Relaxed structures from a DFT study of CHC adsorbed on Ru(0001) precovered with 3.9 O per nm²

They can include metastable forms and reference structures, such as a clean host or a free molecule. Learned potentials proposed many of the starting structures, and made any amorphous part.

A slab (O4Ru64), relaxed in rev-vdW-DF2 with the first 32 atoms held:
68
Lattice="10.8425 0 0 -5.4212 9.3898 0 0 0 22.5" pbc="T T F"
Ru 0 1.565 6
Ru 2.711 1.565 6
Ru 5.421 1.565 6
Ru 8.132 1.565 6
Ru -1.355 3.912 6
Ru 1.355 3.912 6
Ru 4.066 3.912 6
Ru 6.777 3.912 6
Ru -2.711 6.26 6
Ru 0 6.26 6
Ru 2.711 6.26 6
Ru 5.421 6.26 6
Ru -4.066 8.607 6
Ru -1.355 8.607 6
Ru 1.355 8.607 6
Ru 4.066 8.607 6
Ru 1.355 0.783 8.138
Ru 4.066 0.783 8.138
Ru 6.777 0.783 8.138
Ru 9.487 0.783 8.138
Ru 0 3.13 8.138
Ru 2.711 3.13 8.138
Ru 5.421 3.13 8.138
Ru 8.132 3.13 8.138
Ru -1.355 5.477 8.138
Ru 1.355 5.477 8.138
Ru 4.066 5.477 8.138
Ru 6.777 5.477 8.138
Ru -2.711 7.825 8.138
Ru 0 7.825 8.138
Ru 2.711 7.825 8.138
Ru 5.421 7.825 8.138
Ru 0.006 1.56 10.241
Ru 5.427 1.56 10.241
Ru -2.705 6.255 10.241
Ru 2.716 6.255 10.241
Ru 2.714 1.536 10.294
Ru 8.135 1.536 10.294
Ru -1.33 3.921 10.294
Ru 1.33 3.925 10.291
Ru 4.091 3.921 10.294
Ru 6.752 3.925 10.291
Ru 0.003 6.231 10.294
Ru 5.425 6.231 10.294
Ru -4.041 8.616 10.294
Ru -1.38 8.62 10.291
Ru 1.38 8.616 10.294
Ru 4.041 8.62 10.291
Ru 2.71 3.131 12.303
Ru 8.131 3.131 12.303
Ru -0.001 7.826 12.303
Ru 5.42 7.826 12.303
Ru 1.439 0.734 12.398
Ru 3.99 0.739 12.398
Ru 6.86 0.734 12.397
Ru 9.411 0.739 12.398
Ru -0.001 3.214 12.396
Ru 5.42 3.214 12.396
Ru -1.272 5.429 12.397
Ru 1.279 5.434 12.398
Ru 4.149 5.429 12.398
Ru 6.7 5.434 12.398
Ru -2.712 7.909 12.396
Ru 2.709 7.909 12.396
O 0.007 1.562 13.533
O 5.428 1.562 13.533
O -2.703 6.257 13.533
O 2.718 6.257 13.533

A slab (O4Ru64), relaxed in rev-vdW-DF2 with the first 32 atoms held:
68
Lattice="10.8425 0 0 -5.4212 9.3898 0 0 0 22.5" pbc="T T F"
Ru 0 1.565 6
Ru 2.711 1.565 6
Ru 5.421 1.565 6
Ru 8.132 1.565 6
Ru -1.355 3.912 6
Ru 1.355 3.912 6
Ru 4.066 3.912 6
Ru 6.777 3.912 6
Ru -2.711 6.26 6
Ru 0 6.26 6
Ru 2.711 6.26 6
Ru 5.421 6.26 6
Ru -4.066 8.607 6
Ru -1.355 8.607 6
Ru 1.355 8.607 6
Ru 4.066 8.607 6
Ru 1.355 0.783 8.138
Ru 4.066 0.783 8.138
Ru 6.777 0.783 8.138
Ru 9.487 0.783 8.138
Ru 0 3.13 8.138
Ru 2.711 3.13 8.138
Ru 5.421 3.13 8.138
Ru 8.132 3.13 8.138
Ru -1.355 5.477 8.138
Ru 1.355 5.477 8.138
Ru 4.066 5.477 8.138
Ru 6.777 5.477 8.138
Ru -2.711 7.825 8.138
Ru 0 7.825 8.138
Ru 2.711 7.825 8.138
Ru 5.421 7.825 8.138
Ru 2.722 1.552 10.239
Ru -2.705 6.258 10.234
Ru 2.715 6.258 10.235
Ru 5.423 1.549 10.251
Ru 8.132 1.549 10.274
Ru 0.011 1.554 10.281
Ru -1.352 3.93 10.275
Ru 1.354 3.926 10.279
Ru 4.072 3.921 10.31
Ru 6.772 3.925 10.291
Ru 0.006 6.238 10.295
Ru 5.423 6.241 10.298
Ru -4.046 8.618 10.285
Ru -1.376 8.629 10.303
Ru 1.383 8.615 10.295
Ru 4.047 8.61 10.267
Ru 9.483 0.768 12.334
Ru 8.174 3.103 12.308
Ru -0.041 3.174 12.322
Ru -0.006 7.843 12.308
Ru 5.428 7.887 12.311
Ru 1.3 0.733 12.395
Ru 4.047 0.728 12.441
Ru 6.859 0.739 12.392
Ru 2.676 3.148 12.373
Ru 5.45 3.217 12.397
Ru -1.269 5.438 12.393
Ru 1.289 5.428 12.389
Ru 4.142 5.421 12.403
Ru 6.697 5.441 12.401
Ru -2.71 7.857 12.375
Ru 2.711 7.91 12.395
O -2.705 6.237 13.54
O 2.72 6.255 13.53
O 2.619 1.599 13.601
O 5.516 1.608 13.564

A slab (O4Ru64), relaxed in rev-vdW-DF2 with the first 32 atoms held:
68
Lattice="10.8425 0 0 -5.4212 9.3898 0 0 0 22.5" pbc="T T F"
Ru 0 1.565 6
Ru 2.711 1.565 6
Ru 5.421 1.565 6
Ru 8.132 1.565 6
Ru -1.355 3.912 6
Ru 1.355 3.912 6
Ru 4.066 3.912 6
Ru 6.777 3.912 6
Ru -2.711 6.26 6
Ru 0 6.26 6
Ru 2.711 6.26 6
Ru 5.421 6.26 6
Ru -4.066 8.607 6
Ru -1.355 8.607 6
Ru 1.355 8.607 6
Ru 4.066 8.607 6
Ru 1.355 0.783 8.138
Ru 4.066 0.783 8.138
Ru 6.777 0.783 8.138
Ru 9.487 0.783 8.138
Ru 0 3.13 8.138
Ru 2.711 3.13 8.138
Ru 5.421 3.13 8.138
Ru 8.132 3.13 8.138
Ru -1.355 5.477 8.138
Ru 1.355 5.477 8.138
Ru 4.066 5.477 8.138
Ru 6.777 5.477 8.138
Ru -2.711 7.825 8.138
Ru 0 7.825 8.138
Ru 2.711 7.825 8.138
Ru 5.421 7.825 8.138
Ru 2.716 1.561 10.23
Ru 6.781 3.908 10.229
Ru 0.005 6.255 10.23
Ru 4.071 8.603 10.23
Ru 0.005 1.543 10.286
Ru 5.404 1.576 10.287
Ru 8.151 1.573 10.299
Ru -1.372 3.924 10.287
Ru 1.374 3.921 10.3
Ru 4.072 3.891 10.286
Ru -2.705 6.238 10.286
Ru 2.694 6.271 10.287
Ru 5.441 6.268 10.299
Ru -4.083 8.619 10.287
Ru -1.336 8.616 10.299
Ru 1.361 8.586 10.287
Ru 6.725 0.748 12.316
Ru -0.052 3.096 12.316
Ru 4.014 5.443 12.316
Ru -2.763 7.791 12.316
Ru 1.347 0.777 12.377
Ru 4.151 0.75 12.396
Ru 9.501 0.869 12.393
Ru 5.413 3.125 12.377
Ru 8.217 3.098 12.396
Ru 2.725 3.217 12.392
Ru 1.441 5.445 12.396
Ru -1.364 5.472 12.377
Ru 6.791 5.565 12.393
Ru 2.703 7.82 12.377
Ru 5.507 7.793 12.396
Ru 0.014 7.912 12.393
O 2.744 1.581 13.548
O 6.811 3.929 13.548
O 0.034 6.276 13.547
O 4.1 8.623 13.548

A slab (O4Ru64), relaxed in rev-vdW-DF2 with the first 32 atoms held:
68
Lattice="10.8425 0 0 -5.4212 9.3898 0 0 0 22.5" pbc="T T F"
Ru 0 1.565 6
Ru 2.711 1.565 6
Ru 5.421 1.565 6
Ru 8.132 1.565 6
Ru -1.355 3.912 6
Ru 1.355 3.912 6
Ru 4.066 3.912 6
Ru 6.777 3.912 6
Ru -2.711 6.26 6
Ru 0 6.26 6
Ru 2.711 6.26 6
Ru 5.421 6.26 6
Ru -4.066 8.607 6
Ru -1.355 8.607 6
Ru 1.355 8.607 6
Ru 4.066 8.607 6
Ru 1.355 0.783 8.138
Ru 4.066 0.783 8.138
Ru 6.777 0.783 8.138
Ru 9.487 0.783 8.138
Ru 0 3.13 8.138
Ru 2.711 3.13 8.138
Ru 5.421 3.13 8.138
Ru 8.132 3.13 8.138
Ru -1.355 5.477 8.138
Ru 1.355 5.477 8.138
Ru 4.066 5.477 8.138
Ru 6.777 5.477 8.138
Ru -2.711 7.825 8.138
Ru 0 7.825 8.138
Ru 2.711 7.825 8.138
Ru 5.421 7.825 8.138
Ru -2.705 6.253 10.233
Ru 2.715 1.547 10.292
Ru 8.136 1.545 10.262
Ru 0.001 1.553 10.251
Ru 5.435 1.554 10.25
Ru -1.341 3.923 10.305
Ru 1.35 3.921 10.269
Ru 4.077 3.921 10.268
Ru 6.765 3.926 10.301
Ru -0.002 6.247 10.275
Ru 5.432 6.245 10.273
Ru 2.717 6.254 10.271
Ru -4.045 8.612 10.293
Ru -1.371 8.613 10.29
Ru 1.365 8.622 10.278
Ru 4.057 8.624 10.279
Ru 2.713 3.18 12.305
Ru 1.328 5.487 12.332
Ru 4.099 5.481 12.332
Ru 0.054 7.822 12.31
Ru 2.708 7.797 12.328
Ru 5.37 7.819 12.309
Ru 1.442 0.738 12.393
Ru 3.986 0.74 12.392
Ru 6.8 0.737 12.438
Ru 9.465 0.743 12.437
Ru 0.029 3.222 12.387
Ru 5.39 3.224 12.388
Ru 8.129 3.155 12.376
Ru -1.276 5.426 12.392
Ru 6.702 5.431 12.39
Ru -2.71 7.908 12.399
O -2.707 6.255 13.525
O 0.111 1.595 13.555
O 5.322 1.6 13.556
O 8.135 1.642 13.648

A slab (C2HO4Ru64), relaxed in rev-vdW-DF2 with the first 32 atoms held:
71
Lattice="10.8425 0 0 -5.4212 9.3898 0 0 0 22.5" pbc="T T F"
Ru 0 1.565 6
Ru 2.711 1.565 6
Ru 5.421 1.565 6
Ru 8.132 1.565 6
Ru -1.355 3.912 6
Ru 1.355 3.912 6
Ru 4.066 3.912 6
Ru 6.777 3.912 6
Ru -2.711 6.26 6
Ru 0 6.26 6
Ru 2.711 6.26 6
Ru 5.421 6.26 6
Ru -4.066 8.607 6
Ru -1.355 8.607 6
Ru 1.355 8.607 6
Ru 4.066 8.607 6
Ru 1.355 0.783 8.138
Ru 4.066 0.783 8.138
Ru 6.777 0.783 8.138
Ru 9.487 0.783 8.138
Ru 0 3.13 8.138
Ru 2.711 3.13 8.138
Ru 5.421 3.13 8.138
Ru 8.132 3.13 8.138
Ru -1.355 5.477 8.138
Ru 1.355 5.477 8.138
Ru 4.066 5.477 8.138
Ru 6.777 5.477 8.138
Ru -2.711 7.825 8.138
Ru 0 7.825 8.138
Ru 2.711 7.825 8.138
Ru 5.421 7.825 8.138
Ru -1.349 3.9 10.241
Ru 4.072 3.919 10.247
Ru 0.016 1.579 10.295
Ru 2.7 1.579 10.28
Ru 5.435 1.578 10.28
Ru 8.118 1.581 10.292
Ru 1.338 3.908 10.265
Ru 6.8 3.906 10.264
Ru -2.686 6.274 10.296
Ru -0.02 6.273 10.295
Ru 2.724 6.271 10.286
Ru 5.408 6.275 10.286
Ru -4.065 8.593 10.257
Ru -1.355 8.598 10.292
Ru 1.368 8.597 10.256
Ru 4.069 8.579 10.254
Ru 4.066 0.864 12.347
Ru 1.37 5.489 12.303
Ru 6.764 5.489 12.301
Ru 1.359 0.838 12.386
Ru 6.774 0.839 12.385
Ru 9.486 0.795 12.366
Ru 0.073 3.07 12.386
Ru 2.621 3.083 12.377
Ru 5.519 3.079 12.378
Ru 8.069 3.076 12.385
Ru 4.065 5.473 12.41
Ru -1.355 5.56 12.395
Ru -2.617 7.785 12.399
Ru -0.083 7.791 12.394
Ru 2.75 7.766 12.44
Ru 5.388 7.771 12.442
O -1.348 3.903 13.527
O -3.975 8.618 13.561
O 1.279 8.622 13.561
C 4.07 3.967 13.664
O 4.07 8.682 13.66
C 4.066 2.626 13.974
H 4.066 2.135 14.951

A slab (C2HO4Ru64), relaxed in rev-vdW-DF2 with the first 32 atoms held:
71
Lattice="10.8425 0 0 -5.4212 9.3898 0 0 0 22.5" pbc="T T F"
Ru 0 1.565 6
Ru 2.711 1.565 6
Ru 5.421 1.565 6
Ru 8.132 1.565 6
Ru -1.355 3.912 6
Ru 1.355 3.912 6
Ru 4.066 3.912 6
Ru 6.777 3.912 6
Ru -2.711 6.26 6
Ru 0 6.26 6
Ru 2.711 6.26 6
Ru 5.421 6.26 6
Ru -4.066 8.607 6
Ru -1.355 8.607 6
Ru 1.355 8.607 6
Ru 4.066 8.607 6
Ru 1.355 0.783 8.138
Ru 4.066 0.783 8.138
Ru 6.777 0.783 8.138
Ru 9.487 0.783 8.138
Ru 0 3.13 8.138
Ru 2.711 3.13 8.138
Ru 5.421 3.13 8.138
Ru 8.132 3.13 8.138
Ru -1.355 5.477 8.138
Ru 1.355 5.477 8.138
Ru 4.066 5.477 8.138
Ru 6.777 5.477 8.138
Ru -2.711 7.825 8.138
Ru 0 7.825 8.138
Ru 2.711 7.825 8.138
Ru 5.421 7.825 8.138
Ru 1.345 3.909 10.233
Ru -4.06 8.608 10.24
Ru 1.365 8.602 10.242
Ru 0.025 1.581 10.291
Ru 2.687 1.589 10.299
Ru 5.446 1.569 10.272
Ru 8.106 1.575 10.281
Ru -1.348 3.893 10.254
Ru 4.064 3.906 10.262
Ru 6.796 3.901 10.26
Ru -2.699 6.278 10.294
Ru -0.011 6.272 10.303
Ru 2.718 6.272 10.288
Ru 5.418 6.28 10.274
Ru -1.353 8.594 10.304
Ru 4.069 8.579 10.293
Ru 4.065 0.839 12.325
Ru 9.496 0.8 12.297
Ru 6.768 5.464 12.299
Ru 1.335 0.789 12.382
Ru 6.801 0.833 12.39
Ru 0.029 3.072 12.434
Ru 5.503 3.065 12.38
Ru 8.053 3.077 12.379
Ru 1.36 5.483 12.37
Ru 4.096 5.545 12.403
Ru -1.385 5.564 12.391
Ru -2.625 7.79 12.403
Ru -0.07 7.774 12.398
Ru 2.79 7.765 12.396
Ru 5.338 7.793 12.396
Ru 2.695 3.066 12.469
O 1.37 8.587 13.538
O -1.452 3.937 13.551
O -4.067 8.57 13.558
O 1.333 3.989 13.655
C 4.231 4.08 13.693
C 4.134 2.767 14.053
H 4.12 2.253 15.015

A slab (C2HO4Ru64), relaxed in rev-vdW-DF2 with the first 32 atoms held:
71
Lattice="10.8425 0 0 -5.4212 9.3898 0 0 0 22.5" pbc="T T F"
Ru 0 1.565 6
Ru 2.711 1.565 6
Ru 5.421 1.565 6
Ru 8.132 1.565 6
Ru -1.355 3.912 6
Ru 1.355 3.912 6
Ru 4.066 3.912 6
Ru 6.777 3.912 6
Ru -2.711 6.26 6
Ru 0 6.26 6
Ru 2.711 6.26 6
Ru 5.421 6.26 6
Ru -4.066 8.607 6
Ru -1.355 8.607 6
Ru 1.355 8.607 6
Ru 4.066 8.607 6
Ru 1.355 0.783 8.138
Ru 4.066 0.783 8.138
Ru 6.777 0.783 8.138
Ru 9.487 0.783 8.138
Ru 0 3.13 8.138
Ru 2.711 3.13 8.138
Ru 5.421 3.13 8.138
Ru 8.132 3.13 8.138
Ru -1.355 5.477 8.138
Ru 1.355 5.477 8.138
Ru 4.066 5.477 8.138
Ru 6.777 5.477 8.138
Ru -2.711 7.825 8.138
Ru 0 7.825 8.138
Ru 2.711 7.825 8.138
Ru 5.421 7.825 8.138
Ru 0.018 1.562 10.243
Ru 4.074 3.916 10.236
Ru 1.36 8.601 10.24
Ru 2.691 1.563 10.288
Ru 5.437 1.567 10.288
Ru 8.125 1.55 10.271
Ru -1.338 3.912 10.295
Ru 1.335 3.92 10.253
Ru 6.776 3.924 10.255
Ru 5.421 6.246 10.294
Ru -2.7 6.27 10.256
Ru -0.014 6.271 10.291
Ru 2.73 6.266 10.292
Ru -4.047 8.611 10.264
Ru -1.361 8.6 10.306
Ru 4.053 8.598 10.302
Ru 2.664 3.097 12.345
Ru 8.079 3.088 12.303
Ru 1.31 5.437 12.317
Ru 1.378 0.763 12.432
Ru 6.813 0.822 12.385
Ru 9.452 0.8 12.362
Ru 4.037 0.862 12.37
Ru 5.51 3.069 12.376
Ru 0.006 3.205 12.388
Ru -1.265 5.432 12.395
Ru 6.781 5.437 12.362
Ru 4.08 5.512 12.426
Ru -0.037 7.818 12.38
Ru 2.804 7.771 12.404
Ru 5.343 7.771 12.4
Ru -2.669 7.857 12.444
O 1.387 8.588 13.547
O -0.059 1.627 13.583
C 4.074 3.939 13.627
O -2.652 6.158 13.584
O -4.155 8.533 13.634
C 4.059 2.594 13.963
H 4.055 2.141 14.96

A slab (C2HO4Ru64), relaxed in rev-vdW-DF2 with the first 32 atoms held:
71
Lattice="10.8425 0 0 -5.4212 9.3898 0 0 0 22.5" pbc="T T F"
Ru 0 1.565 6
Ru 2.711 1.565 6
Ru 5.421 1.565 6
Ru 8.132 1.565 6
Ru -1.355 3.912 6
Ru 1.355 3.912 6
Ru 4.066 3.912 6
Ru 6.777 3.912 6
Ru -2.711 6.26 6
Ru 0 6.26 6
Ru 2.711 6.26 6
Ru 5.421 6.26 6
Ru -4.066 8.607 6
Ru -1.355 8.607 6
Ru 1.355 8.607 6
Ru 4.066 8.607 6
Ru 1.355 0.783 8.138
Ru 4.066 0.783 8.138
Ru 6.777 0.783 8.138
Ru 9.487 0.783 8.138
Ru 0 3.13 8.138
Ru 2.711 3.13 8.138
Ru 5.421 3.13 8.138
Ru 8.132 3.13 8.138
Ru -1.355 5.477 8.138
Ru 1.355 5.477 8.138
Ru 4.066 5.477 8.138
Ru 6.777 5.477 8.138
Ru -2.711 7.825 8.138
Ru 0 7.825 8.138
Ru 2.711 7.825 8.138
Ru 5.421 7.825 8.138
Ru 0.014 1.559 10.233
Ru 4.06 3.912 10.225
Ru -0.002 6.263 10.231
Ru -4.061 8.613 10.238
Ru 2.697 1.564 10.296
Ru 5.429 1.583 10.285
Ru 8.131 1.558 10.267
Ru -1.338 3.923 10.27
Ru 1.364 3.904 10.287
Ru 6.76 3.911 10.252
Ru -2.692 6.265 10.273
Ru 2.709 6.256 10.293
Ru 5.413 6.254 10.293
Ru -1.343 8.591 10.281
Ru 1.351 8.605 10.291
Ru 4.079 8.608 10.284
Ru 4.088 0.735 12.322
Ru 8.136 3.116 12.346
Ru 2.786 7.849 12.329
Ru 6.776 0.77 12.354
Ru 9.42 0.761 12.383
Ru -0.001 3.111 12.356
Ru 2.677 3.123 12.371
Ru -1.379 5.468 12.363
Ru 1.363 5.451 12.375
Ru 6.817 5.491 12.374
Ru 4.03 5.562 12.402
Ru 5.365 7.745 12.396
Ru -2.714 7.815 12.359
Ru -0.022 7.912 12.395
Ru 1.388 0.821 12.454
Ru 5.425 3.066 12.465
O -0.095 1.583 13.62
O 3.96 3.963 13.592
O 0.008 6.29 13.553
O -4.074 8.517 13.595
C 6.887 4.096 13.733
C 6.856 2.786 14.085
H 6.875 2.243 15.029
